Relaxed structures: P63mc KSnAs(10-10) on Fm-3m GeTe(100)

1 cell of KSnAs(10-10) on 3 of GeTe(100), with [1-210] along [011]; the film is strained by +2.0% and −0.6% in the plane and −0.1% along its normal. The learned potential PET-MAD placed the film on the substrate, for up to three pairs of terminations. DFT then relaxed up to 6 Å on each side of the interface, with the rest of the substrate held and the rest of the film rigid, and the same atoms of each slab alone.

The interface (14 As, 24 Ge, 14 K, 14 Sn and 24 Te atoms), relaxed in r2SCAN+rVV10:
90
Lattice="4.2036 0 0 0 12.6107 0 0 0 60.48" pbc="T T F"
Te 0.001 4.084 6.745
Te 0.001 8.288 6.745
Te 0.001 12.491 6.745
Ge 2.103 2.268 6.917
Ge 2.103 6.472 6.917
Ge 2.103 10.676 6.917
Ge 4.2 0.091 9.579
Ge 4.2 4.295 9.579
Ge 4.2 8.499 9.579
Te 2.103 2.001 9.699
Te 2.103 6.205 9.699
Te 2.103 10.408 9.699
Te 0 0 12.721
Ge 2.102 2.102 12.721
Te 0 4.204 12.721
Ge 2.102 6.305 12.721
Te 0 8.407 12.721
Ge 2.102 10.509 12.721
Ge 0 0 15.694
Te 2.102 2.102 15.694
Ge 0 4.204 15.694
Te 2.102 6.305 15.694
Ge 0 8.407 15.694
Te 2.102 10.509 15.694
Te 0 0 18.666
Ge 2.102 2.102 18.666
Te 0 4.204 18.666
Ge 2.102 6.305 18.666
Te 0 8.407 18.666
Ge 2.102 10.509 18.666
Ge 0 0 21.638
Te 2.102 2.102 21.638
Ge 0 4.204 21.638
Te 2.102 6.305 21.638
Ge 0 8.407 21.638
Te 2.102 10.509 21.638
Ge 2.096 6.322 24.527
Te 4.198 4.194 24.636
Ge 2.096 2.099 24.704
Te 4.197 8.395 24.68
Ge 2.095 10.498 24.74
Te 4.198 12.6 24.691
Ge 4.202 4.254 27.357
Te 2.099 6.298 27.447
Ge 4.203 12.595 27.443
Te 2.099 2.09 27.538
Ge 4.202 8.408 27.498
Te 2.1 10.487 27.632
Sn 2.085 5.668 30.349
K 4.189 2.56 30.434
As 4.187 7.306 30.872
K 2.085 9.867 31.296
As 2.085 0.61 31.874
Sn 4.186 12.252 33.203
Sn 4.184 5.998 33.293
K 2.08 3.085 34.164
As 2.081 7.315 34.409
As 4.183 0.962 35.574
K 4.182 9.528 35.574
Sn 2.08 5.972 36.784
Sn 2.08 12.278 36.751
K 4.184 3.222 37.962
As 4.182 7.266 37.961
As 2.081 0.962 39.139
K 2.08 9.528 39.139
Sn 4.182 5.972 40.349
Sn 4.182 12.278 40.316
K 2.082 3.222 41.527
As 2.08 7.266 41.526
As 4.183 0.962 42.704
K 4.182 9.528 42.705
Sn 2.08 5.972 43.914
Sn 2.08 12.278 43.882
K 4.184 3.222 45.092
As 4.182 7.266 45.092
As 2.081 0.962 46.27
K 2.08 9.528 46.27
Sn 4.182 12.278 47.447
Sn 4.182 5.972 47.48
K 2.082 3.222 48.657
As 2.08 7.266 48.657
As 4.184 0.974 49.823
K 4.184 9.376 49.996
Sn 2.074 5.942 51.026
Sn 2.087 12.232 50.969
As 4.176 6.986 52.328
K 4.167 3.483 52.565
As 2.06 0.996 53.366
K 2.074 8.969 53.661
Sn 4.157 11.981 53.706

The strained slab of P63mc KSnAs(10-10) alone (14 As, 14 K and 14 Sn atoms), relaxed in r2SCAN+rVV10:
42
Lattice="4.2036 0 0 0 12.6107 0 0 0 38.4" pbc="T T F"
K 4.171 2.575 7.617
Sn 2.067 5.596 7.559
As 4.169 7.236 7.929
K 2.067 9.668 8.806
As 2.07 0.577 8.942
Sn 4.173 5.869 10.35
Sn 4.171 12.197 10.277
K 2.074 3.008 11.278
As 2.072 7.258 11.469
As 4.177 0.924 12.649
K 4.176 9.49 12.649
Sn 2.074 12.24 13.826
Sn 2.074 5.934 13.859
K 4.178 3.184 15.037
As 4.176 7.228 15.036
As 2.075 0.924 16.215
K 2.074 9.49 16.215
Sn 4.176 5.934 17.424
Sn 4.176 12.24 17.392
K 2.076 3.184 18.602
As 2.074 7.228 18.602
As 4.177 0.924 19.78
K 4.176 9.49 19.78
Sn 2.074 5.934 20.99
Sn 2.074 12.24 20.957
K 4.178 3.184 22.168
As 4.176 7.228 22.167
As 2.075 0.924 23.345
K 2.074 9.49 23.345
Sn 4.176 12.24 24.522
Sn 4.176 5.934 24.555
K 2.076 3.184 25.733
As 2.074 7.228 25.732
As 4.178 0.936 26.899
K 4.178 9.338 27.072
Sn 2.081 12.194 28.044
Sn 2.067 5.904 28.102
As 4.17 6.948 29.403
K 4.161 3.445 29.641
As 2.054 0.957 30.441
K 2.067 8.931 30.736
Sn 4.151 11.943 30.782
